Relaxed structures: I41/amd Mo2N(100) on P4mm BaTiO3(210)

2 cells of Mo2N(100) on 2 of BaTiO3(210), with [001] along [001]; the film is strained by +4.5% and +2.1% in the plane and −1.5% along its normal. The learned potential PET-MAD placed the film on the substrate, for up to three pairs of terminations. DFT then relaxed up to 6 Å on each side of the interface, with the rest of the substrate held and the rest of the film rigid, and the same atoms of each slab alone.

The interface (22 Ba, 48 Mo, 24 N, 66 O and 22 Ti atoms), relaxed in r2SCAN+rVV10:
182
Lattice="8.0758 0 0 0 8.891 0 0 0 44.8" pbc="T T F"
O 1.963 1.147 6.806
O 6.001 1.147 6.806
Ba 4.011 5.435 6.938
Ba 8.049 5.435 6.938
O 3.969 2.899 7.594
O 8.007 2.899 7.594
O 1.975 7.042 7.66
O 6.013 7.042 7.66
Ti 2.055 2.573 7.783
Ti 6.093 2.573 7.783
Ba 0.012 0.02 8.238
Ba 4.05 0.02 8.238
O 1.955 4.552 8.393
O 5.993 4.552 8.393
O 1.974 1.81 9.445
O 6.012 1.81 9.445
Ti 2.047 6.312 9.369
O 3.962 6.265 9.401
Ti 6.085 6.312 9.369
O 8 6.265 9.401
Ba 0.009 3.605 10.34
Ba 4.047 3.605 10.34
O 1.954 8.04 10.287
O 5.992 8.04 10.287
Ti 2.115 0.859 11.206
O 3.939 0.886 11.167
Ti 6.153 0.859 11.206
O 7.977 0.886 11.167
O 1.971 5.321 11.207
O 6.009 5.321 11.207
O 1.974 2.667 12.076
O 6.012 2.667 12.076
Ba 0.013 7.113 12.076
Ba 4.051 7.113 12.076
O 1.974 0 12.966
O 6.012 0 12.966
Ti 2.087 4.446 12.966
O 3.953 4.446 12.966
Ti 6.125 4.446 12.966
O 7.991 4.446 12.966
Ba 0.013 1.778 13.855
Ba 4.051 1.778 13.855
O 1.974 6.224 13.855
O 6.012 6.224 13.855
O 1.974 3.556 14.744
O 6.012 3.556 14.744
Ti 2.087 8.002 14.744
O 3.953 8.002 14.744
Ti 6.125 8.002 14.744
O 7.991 8.002 14.744
O 1.974 0.889 15.633
O 6.012 0.889 15.633
Ba 0.013 5.335 15.633
Ba 4.051 5.335 15.633
Ti 2.087 2.667 16.522
O 3.953 2.667 16.522
Ti 6.125 2.667 16.522
O 7.991 2.667 16.522
O 1.974 7.113 16.522
O 6.012 7.113 16.522
Ba 0.013 0 17.411
Ba 4.051 0 17.411
O 1.974 4.446 17.411
O 6.012 4.446 17.411
O 1.974 1.778 18.3
O 6.012 1.778 18.3
Ti 2.087 6.224 18.3
O 3.953 6.224 18.3
Ti 6.125 6.224 18.3
O 7.991 6.224 18.3
Ba 0.013 3.556 19.189
Ba 4.051 3.556 19.189
O 1.974 8.002 19.189
O 6.012 8.002 19.189
Ti 2.087 0.889 20.078
O 3.953 0.889 20.078
Ti 6.125 0.889 20.078
O 7.991 0.889 20.078
O 1.974 5.335 20.078
O 6.012 5.335 20.078
O 1.966 2.651 20.98
O 6.004 2.691 20.971
Ba 4.088 7.118 20.992
Ba 8.066 7.108 20.957
O 6.004 0.067 21.836
Ti 2.078 4.403 21.835
Ti 6.113 4.449 21.821
O 7.977 4.435 21.84
O 3.94 4.438 21.853
O 2.042 0.046 21.953
Ba 4.067 1.714 22.723
Ba 7.997 1.739 22.696
O 1.967 6.21 22.844
O 6.025 6.207 22.788
O 0.008 8.038 23.467
O 1.921 3.481 23.599
O 5.96 3.523 23.637
Ti 2.07 8.008 23.562
O 3.885 7.922 23.738
Ti 6.254 7.921 23.817
Ba 0.017 5.254 24.452
Ba 4.066 5.282 24.474
O 5.875 0.771 24.738
O 1.818 0.536 25.025
Ti 1.819 2.396 25.259
Ti 5.904 2.506 25.282
O 3.827 2.644 25.283
O 7.876 2.641 25.309
O 6.646 7.14 25.358
O 2.233 6.164 26.047
N 7.724 4.884 27.211
N 7.764 0.324 27.281
Mo 1.774 0.446 27.287
N 5.625 2.521 27.292
Mo 3.424 2.667 27.302
N 5.268 6.779 27.339
Mo 5.565 0.323 27.416
Mo 7.82 2.621 27.406
Mo 3.304 7.12 27.411
Mo 7.334 7.109 27.413
Mo 1.67 4.78 27.454
Mo 5.673 4.752 27.589
Mo 7.501 0.323 29.348
N 1.542 0.395 29.374
Mo 3.688 0.367 29.408
Mo 5.739 2.428 29.379
N 3.636 2.586 29.384
Mo 7.635 4.768 29.399
N 1.633 4.89 29.431
N 3.524 7.051 29.398
Mo 5.627 7.086 29.414
Mo 1.502 2.5 29.46
Mo 3.767 4.716 29.492
Mo 1.389 7.033 29.511
Mo 1.625 0.371 31.521
Mo 5.503 0.355 31.508
N 7.609 0.368 31.495
Mo 3.53 2.555 31.524
N 5.623 2.563 31.48
Mo 7.727 2.572 31.497
Mo 5.449 4.805 31.548
N 7.567 4.807 31.488
Mo 1.598 4.86 31.541
Mo 3.479 7.01 31.527
N 5.593 7.013 31.498
Mo 7.715 7.039 31.517
N 1.576 0.347 33.625
Mo 3.711 0.325 33.579
Mo 7.516 0.252 33.577
Mo 1.439 2.564 33.577
N 3.569 2.553 33.626
Mo 5.707 2.645 33.577
Mo 7.516 4.697 33.577
N 1.576 4.793 33.625
Mo 3.711 4.771 33.579
Mo 1.439 7.009 33.577
N 3.569 6.999 33.626
Mo 5.707 7.09 33.577
Mo 5.364 0.333 35.622
Mo 7.859 2.561 35.62
Mo 5.364 4.779 35.622
Mo 7.859 7.007 35.62
N 7.553 0.349 35.653
Mo 1.633 0.377 35.745
Mo 3.512 2.528 35.741
N 5.666 2.546 35.653
Mo 1.633 4.822 35.745
N 7.553 4.795 35.653
Mo 3.512 6.974 35.741
N 5.666 6.992 35.653
Mo 7.479 0.326 37.597
Mo 5.746 2.56 37.596
Mo 7.479 4.771 37.597
Mo 5.746 7.005 37.596
Mo 3.498 0.333 37.675
Mo 1.66 2.548 37.674
Mo 3.498 4.779 37.675
Mo 1.66 6.993 37.674
N 1.391 0.341 37.94
N 3.76 2.561 37.941
N 1.391 4.787 37.94
N 3.76 7.006 37.941

The strained slab of I41/amd Mo2N(100) alone (48 Mo and 24 N atoms), relaxed in r2SCAN+rVV10:
72
Lattice="8.0758 0 0 0 8.891 0 0 0 24" pbc="T T F"
N 8.014 0.549 6.657
N 5.704 2.794 6.657
N 8.014 4.994 6.657
N 5.704 7.239 6.657
Mo 1.974 0.565 6.901
Mo 5.901 0.565 6.923
Mo 3.67 2.787 6.901
Mo 7.818 2.789 6.923
Mo 1.973 5.01 6.901
Mo 5.901 5.011 6.923
Mo 3.669 7.233 6.901
Mo 7.817 7.235 6.923
Mo 7.797 0.549 8.855
N 1.822 0.553 8.861
Mo 4.002 0.563 8.909
Mo 1.639 2.785 8.908
N 3.819 2.805 8.862
Mo 5.92 2.79 8.855
N 1.823 4.998 8.861
Mo 4.002 5.008 8.908
Mo 7.798 4.995 8.855
Mo 1.64 7.23 8.908
N 3.819 7.25 8.862
Mo 5.92 7.236 8.854
N 7.853 0.581 10.949
N 5.863 2.769 10.949
N 7.851 5.027 10.949
N 5.861 7.215 10.949
Mo 1.881 0.595 10.999
Mo 5.737 0.573 10.993
Mo 3.76 2.762 10.998
Mo 7.979 2.782 10.991
Mo 1.878 5.042 10.999
Mo 5.736 5.019 10.993
Mo 3.758 7.209 10.998
Mo 7.978 7.229 10.991
Mo 7.763 0.479 13.04
Mo 3.957 0.553 13.042
Mo 1.686 2.791 13.04
Mo 5.953 2.872 13.04
Mo 7.763 4.924 13.04
Mo 3.957 4.998 13.042
Mo 1.686 7.236 13.04
Mo 5.953 7.317 13.04
N 1.822 0.574 13.088
N 3.816 2.78 13.089
N 1.822 5.02 13.088
N 3.816 7.226 13.089
Mo 5.611 0.56 15.085
N 7.799 0.577 15.116
Mo 0.029 2.788 15.083
N 5.912 2.774 15.116
Mo 5.611 5.006 15.085
N 7.799 5.022 15.116
Mo 0.029 7.234 15.083
N 5.912 7.219 15.116
Mo 1.88 0.604 15.208
Mo 3.758 2.756 15.205
Mo 1.88 5.05 15.208
Mo 3.758 7.201 15.205
Mo 3.744 0.561 17.139
Mo 7.725 0.553 17.06
Mo 1.906 2.775 17.137
Mo 5.993 2.787 17.059
Mo 3.744 5.006 17.139
Mo 7.725 4.999 17.06
Mo 1.906 7.221 17.137
Mo 5.993 7.233 17.059
N 1.637 0.569 17.404
N 4.006 2.788 17.404
N 1.637 5.014 17.404
N 4.006 7.233 17.404

The interface (22 Ba, 48 Mo, 24 N, 66 O and 22 Ti atoms), relaxed in r2SCAN+rVV10:
182
Lattice="8.0758 0 0 0 8.891 0 0 0 46.08" pbc="T T F"
O 3.878 2.6 7.048
O 7.916 2.6 7.048
Ti 2.057 2.871 7.48
Ti 6.095 2.871 7.48
O 1.995 7.292 7.492
O 6.033 7.292 7.492
Ba 4.03 8.812 8.129
Ba 8.068 8.812 8.129
O 1.975 4.438 8.227
O 6.013 4.438 8.227
O 1.952 1.781 8.882
O 5.99 1.781 8.882
Ti 2.083 6.333 8.937
Ti 6.121 6.333 8.937
O 3.945 6.262 9.162
O 7.983 6.262 9.162
O 1.95 8.058 10.039
O 5.988 8.058 10.039
Ba 0.004 3.646 10.069
Ba 4.042 3.646 10.069
O 3.93 0.906 10.833
O 7.968 0.906 10.833
Ti 2.094 0.82 10.97
Ti 6.132 0.82 10.97
O 1.968 5.273 10.983
O 6.005 5.273 10.983
O 1.96 2.625 11.755
O 5.998 2.625 11.755
Ba 0.011 7.054 11.751
Ba 4.049 7.054 11.751
O 1.974 0 12.683
O 6.012 0 12.683
Ti 2.087 4.446 12.683
O 3.953 4.446 12.683
Ti 6.125 4.446 12.683
O 7.991 4.446 12.683
Ba 0.013 1.778 13.572
Ba 4.051 1.778 13.572
O 1.974 6.224 13.572
O 6.012 6.224 13.572
O 1.974 3.556 14.461
O 6.012 3.556 14.461
Ti 2.087 8.002 14.461
O 3.953 8.002 14.461
Ti 6.125 8.002 14.461
O 7.991 8.002 14.461
O 1.974 0.889 15.351
O 6.012 0.889 15.351
Ba 0.013 5.335 15.351
Ba 4.051 5.335 15.351
Ti 2.087 2.667 16.24
O 3.953 2.667 16.24
Ti 6.125 2.667 16.24
O 7.991 2.667 16.24
O 1.974 7.113 16.24
O 6.012 7.113 16.24
Ba 0.013 0 17.129
Ba 4.051 0 17.129
O 1.974 4.446 17.129
O 6.012 4.446 17.129
O 1.974 1.778 18.018
O 6.012 1.778 18.018
Ti 2.087 6.224 18.018
O 3.953 6.224 18.018
Ti 6.125 6.224 18.018
O 7.991 6.224 18.018
Ba 0.013 3.556 18.907
Ba 4.051 3.556 18.907
O 1.974 8.002 18.907
O 6.012 8.002 18.907
Ti 2.087 0.889 19.796
O 3.953 0.889 19.796
Ti 6.125 0.889 19.796
O 7.991 0.889 19.796
O 1.974 5.335 19.796
O 6.012 5.335 19.796
O 1.967 2.704 20.726
O 6.003 2.704 20.723
Ba 0.006 7.128 20.668
Ba 4.045 7.127 20.669
O 1.958 0.057 21.52
O 6 0.056 21.521
O 3.933 4.442 21.639
O 7.973 4.438 21.638
Ti 2.109 4.47 21.552
Ti 6.148 4.476 21.551
O 1.944 6.204 22.413
O 5.988 6.21 22.408
Ba 0.004 1.758 22.463
Ba 4.044 1.759 22.46
O 3.955 7.978 23.233
O 7.995 7.982 23.246
Ti 2.042 7.88 23.3
Ti 6.086 7.888 23.306
O 1.99 3.593 23.516
O 6.011 3.607 23.494
O 1.959 0.907 24.314
O 5.995 0.906 24.319
Ba 0.012 5.321 24.621
Ba 4.045 5.319 24.614
O 1.974 7.16 24.956
O 6.006 7.15 24.959
Ti 2.055 2.669 25.104
Ti 6.116 2.721 25.084
O 8.005 2.519 25.29
O 3.945 2.52 25.356
Ba 4.006 8.783 25.725
Ba 8.026 8.772 25.763
O 1.941 4.216 26.268
O 6.026 4.162 26.25
N 6.264 2.055 28.223
Mo 1.778 4.388 28.189
N 6.295 6.61 28.233
N 3.959 4.429 28.333
Mo 6.158 4.369 28.322
N 3.974 8.802 28.379
Mo 0.224 2.172 28.473
Mo 4.173 2.261 28.496
Mo 0.211 6.574 28.546
Mo 4.197 6.55 28.584
Mo 1.944 8.831 28.581
Mo 6.081 8.797 28.591
N 0.099 2.185 30.448
Mo 6.063 2.222 30.444
Mo 4.28 4.322 30.405
Mo 0.001 4.365 30.445
N 2.148 4.391 30.404
Mo 4.161 0.046 30.487
Mo 2.256 2.221 30.525
Mo 2.308 6.526 30.514
Mo 6.116 6.495 30.472
N 0.134 6.649 30.501
N 2.059 8.841 30.516
Mo 7.957 8.822 30.522
N 6.139 2.177 32.531
N 4.129 4.34 32.55
Mo 6.247 4.375 32.543
N 6.133 6.613 32.543
Mo 0.161 2.224 32.599
Mo 4.028 2.192 32.568
Mo 2.021 4.355 32.569
Mo 0.164 6.609 32.604
Mo 4.016 6.602 32.613
Mo 2.071 8.804 32.592
N 4.18 8.792 32.566
Mo 6.29 8.831 32.6
Mo 4.262 0.022 34.636
Mo 2.265 2.148 34.639
Mo 6.071 2.074 34.637
Mo 8.07 4.386 34.636
Mo 4.262 4.467 34.636
Mo 6.071 6.519 34.637
Mo 2.265 6.593 34.639
Mo 8.07 8.832 34.636
N 0.13 2.17 34.685
N 2.124 4.376 34.686
N 0.13 6.615 34.685
N 2.124 8.821 34.686
Mo 3.919 2.155 36.682
N 6.107 2.172 36.713
N 4.221 4.369 36.713
Mo 6.413 4.383 36.679
Mo 3.919 6.601 36.682
N 6.107 6.617 36.713
N 4.221 8.814 36.713
Mo 6.413 8.829 36.679
Mo 0.188 2.2 36.804
Mo 2.067 4.351 36.801
Mo 0.188 6.645 36.804
Mo 2.067 8.796 36.801
Mo 6.034 2.148 38.657
Mo 2.053 2.156 38.735
Mo 0.214 4.37 38.734
Mo 4.301 4.382 38.655
Mo 2.053 6.601 38.735
Mo 6.034 6.594 38.657
Mo 0.214 8.816 38.734
Mo 4.301 8.828 38.655
N 8.021 2.164 39
N 2.314 4.383 39.001
N 8.021 6.609 39
N 2.314 8.829 39.001
